Relaxed structures: Fm-3m NdSe(100) on P21/c Pb2O3(10-1)

6 cells of NdSe(100) on 2 of Pb2O3(10-1), with [001] along [010]; the film is strained by −5.0% and −5.0% in the plane and +0.9% along its normal. The learned potential PET-MAD placed the film on the substrate, for up to three pairs of terminations. DFT then relaxed up to 6 Å on each side of the interface, with the rest of the substrate held and the rest of the film rigid, and the same atoms of each slab alone.

The interface (24 Nd, 84 O, 56 Pb and 24 Se atoms), relaxed in r2SCAN+rVV10:
188
Lattice="5.6587 0 0 0 16.9805 0 0 0 48" pbc="T T F"
O 2.231 5.737 6.643
O 2.231 14.227 6.643
O 4.984 4.028 6.868
O 4.984 12.518 6.868
O 2.038 2.291 7.192
O 2.038 10.781 7.192
Pb 4.127 1.865 7.588
Pb 4.127 10.355 7.588
Pb 4.07 5.79 7.659
Pb 1.31 7.993 7.74
Pb 4.07 14.28 7.659
Pb 1.31 16.484 7.74
Pb 1.277 4.136 7.762
Pb 1.277 12.626 7.762
O 3.527 7.78 8.264
O 3.527 16.27 8.264
O 0.301 6.036 8.657
O 0.301 14.527 8.657
O 3.042 4.652 9.159
O 3.042 13.142 9.159
O 0.344 3.166 9.552
O 0.344 11.657 9.552
O 3.415 1.76 9.909
O 3.415 10.251 9.909
O 0.763 0.101 10.03
O 0.763 8.591 10.03
Pb 4.247 8.078 10.613
Pb 4.247 16.568 10.613
Pb 4.229 3.64 10.719
Pb 4.229 12.13 10.719
Pb 1.449 1.859 10.98
Pb 1.449 10.35 10.98
Pb 1.471 5.864 11.065
Pb 1.471 14.355 11.065
O 4.933 5.425 11.569
O 4.933 13.915 11.569
O 2.313 3.706 11.757
O 2.313 12.196 11.757
O 5.278 2.354 12.175
O 5.278 10.844 12.175
O 2.448 0.835 12.725
O 2.448 9.325 12.725
O 5.142 7.973 13.143
O 5.142 16.463 13.143
O 2.111 6.283 13.391
O 2.111 14.773 13.391
Pb 4.3 5.807 13.846
Pb 4.3 14.297 13.846
Pb 4.269 1.357 13.874
Pb 4.269 9.847 13.874
Pb 1.39 8.081 14.233
Pb 1.39 16.571 14.233
Pb 1.359 3.631 14.26
Pb 1.359 12.121 14.26
O 3.547 3.155 14.716
O 3.547 11.646 14.716
O 0.516 1.465 14.963
O 0.516 9.955 14.963
O 3.211 0.113 15.381
O 3.211 8.603 15.381
O 0.381 7.084 15.931
O 0.381 15.574 15.931
O 3.346 5.732 16.35
O 3.346 14.222 16.35
O 0.718 4.042 16.597
O 0.718 12.532 16.597
Pb 4.188 3.566 17.053
Pb 4.219 7.606 17.08
Pb 4.188 12.056 17.053
Pb 4.219 16.096 17.08
Pb 1.439 5.84 17.439
Pb 1.439 14.33 17.439
Pb 1.47 1.39 17.466
Pb 1.47 9.88 17.466
O 4.94 0.914 17.922
O 4.94 9.405 17.922
O 2.313 7.714 18.169
O 2.313 16.204 18.169
O 5.278 6.362 18.588
O 5.278 14.852 18.588
O 2.448 4.843 19.137
O 2.448 13.333 19.137
O 5.142 3.491 19.556
O 5.142 11.981 19.556
O 2.111 1.801 19.803
O 2.111 10.291 19.803
Pb 4.3 1.325 20.259
Pb 4.269 5.365 20.286
Pb 4.3 9.815 20.259
Pb 4.269 13.855 20.286
Pb 1.39 3.599 20.645
Pb 1.39 12.089 20.645
Pb 1.359 7.639 20.672
Pb 1.359 16.129 20.672
O 3.547 7.163 21.128
O 3.547 15.654 21.128
O 0.516 5.473 21.375
O 0.516 13.963 21.375
O 3.211 4.121 21.794
O 3.211 12.611 21.794
O 0.381 2.602 22.344
O 0.381 11.092 22.344
O 3.346 1.25 22.762
O 3.346 9.74 22.762
O 0.668 8.008 23.005
O 0.756 16.545 23.119
Pb 4.193 16.162 23.306
Pb 4.128 7.658 23.384
Pb 4.255 3.173 23.489
Pb 4.378 11.947 23.596
Pb 1.448 9.842 23.725
Pb 1.471 5.516 23.77
Pb 1.428 1.411 23.916
Pb 1.688 13.984 24.191
O 4.942 5.014 24.433
O 2.336 3.345 24.51
O 2.216 11.693 24.658
O 5.277 2.042 25.047
O 5.421 10.334 25.16
O 2.143 8.911 25.702
O 2.029 1.005 26.023
O 0.443 13.554 26.032
O 3.055 14.866 26.046
O 2.114 5.846 26.073
O 4.907 7.419 26.127
Pb 4.205 5.369 26.484
Pb 1.184 11.406 26.6
Pb 1.29 3.06 26.728
Pb 4.056 9.398 26.767
Pb 4.043 0.727 26.996
Pb 1.236 7.505 27.124
Pb 4.021 13.14 27.054
Pb 1.292 15.356 27.376
O 2.983 2.538 28.529
O 0.115 2.113 28.716
O 2.458 13.82 28.821
O 5.28 13.955 28.816
O 2.96 16.661 28.829
O 5.528 10.837 29.101
O 3.163 8.272 29.197
Nd 4.481 3.506 29.778
Nd 1.709 1.178 29.918
Nd 0.971 12.576 29.976
Nd 3.876 15.092 30.103
Nd 1.882 7.024 30.405
Nd 4.385 9.645 30.453
Se 1.687 4.033 31.438
Se 4.612 6.676 31.522
Se 4.382 1.147 31.638
Se 1.263 15.311 31.692
Se 1.524 9.62 31.806
Se 4.12 12.413 31.789
Nd 2.969 2.568 33.823
Nd 0.208 5.385 33.839
Nd 2.841 13.886 33.993
Nd 0.074 16.726 33.964
Nd 2.923 8.193 34.072
Nd 0.06 11.034 34.063
Se 0.14 2.587 34.762
Se 3.014 5.343 34.776
Se 0.097 8.174 34.828
Se 0.026 13.895 34.825
Se 2.906 16.742 34.79
Se 2.892 11.053 34.854
Nd 0.097 2.556 37.749
Se 2.926 2.557 37.696
Se 0.097 5.387 37.696
Nd 2.926 5.386 37.749
Nd 0.097 8.216 37.749
Se 2.926 8.217 37.696
Se 0.097 11.047 37.696
Nd 2.926 11.046 37.749
Nd 0.097 13.877 37.749
Se 2.926 13.877 37.696
Se 0.097 16.707 37.696
Nd 2.926 16.707 37.749
Nd 2.924 2.563 40.635
Nd 0.095 5.393 40.635
Nd 2.924 8.223 40.635
Nd 0.095 11.053 40.635
Nd 2.924 13.883 40.635
Nd 0.095 16.713 40.635
Se 0.095 2.563 41.144
Se 2.925 5.393 41.144
Se 0.095 8.223 41.144
Se 2.925 11.053 41.144
Se 0.095 13.883 41.144
Se 2.925 16.713 41.144

The strained slab of Fm-3m NdSe(100) alone (24 Nd and 24 Se atoms), relaxed in r2SCAN+rVV10:
48
Lattice="5.6587 0 0 0 16.9805 0 0 0 23.04" pbc="T T F"
Se 3.009 2.564 6.611
Se 0.179 5.394 6.61
Se 3.009 8.224 6.61
Se 0.179 11.055 6.61
Se 3.009 13.885 6.61
Se 0.179 16.715 6.611
Nd 0.179 2.564 7.176
Nd 3.009 5.394 7.176
Nd 0.179 8.224 7.175
Nd 3.009 11.054 7.175
Nd 0.179 13.884 7.176
Nd 3.009 16.715 7.176
Nd 3.009 2.563 9.701
Nd 0.179 5.393 9.7
Nd 3.009 8.223 9.7
Nd 0.179 11.054 9.7
Nd 3.009 13.883 9.7
Nd 0.179 16.714 9.701
Se 0.179 2.563 10.124
Se 3.009 5.393 10.124
Se 0.179 8.223 10.124
Se 3.009 11.053 10.124
Se 0.179 13.883 10.124
Se 3.009 16.714 10.124
Se 3.01 2.561 13.015
Se 0.18 5.391 13.015
Se 3.01 8.222 13.015
Se 0.18 11.052 13.015
Se 3.01 13.882 13.015
Se 0.18 16.712 13.015
Nd 0.181 2.561 13.068
Nd 3.01 5.391 13.068
Nd 0.181 8.221 13.068
Nd 3.01 11.051 13.068
Nd 0.181 13.881 13.068
Nd 3.01 16.712 13.068
Nd 3.008 2.568 15.954
Nd 0.179 5.398 15.954
Nd 3.008 8.228 15.954
Nd 0.179 11.058 15.954
Nd 3.008 13.888 15.954
Nd 0.179 16.718 15.954
Se 0.179 2.568 16.463
Se 3.008 5.398 16.463
Se 0.179 8.228 16.463
Se 3.008 11.058 16.463
Se 0.179 13.888 16.463
Se 3.008 16.718 16.463
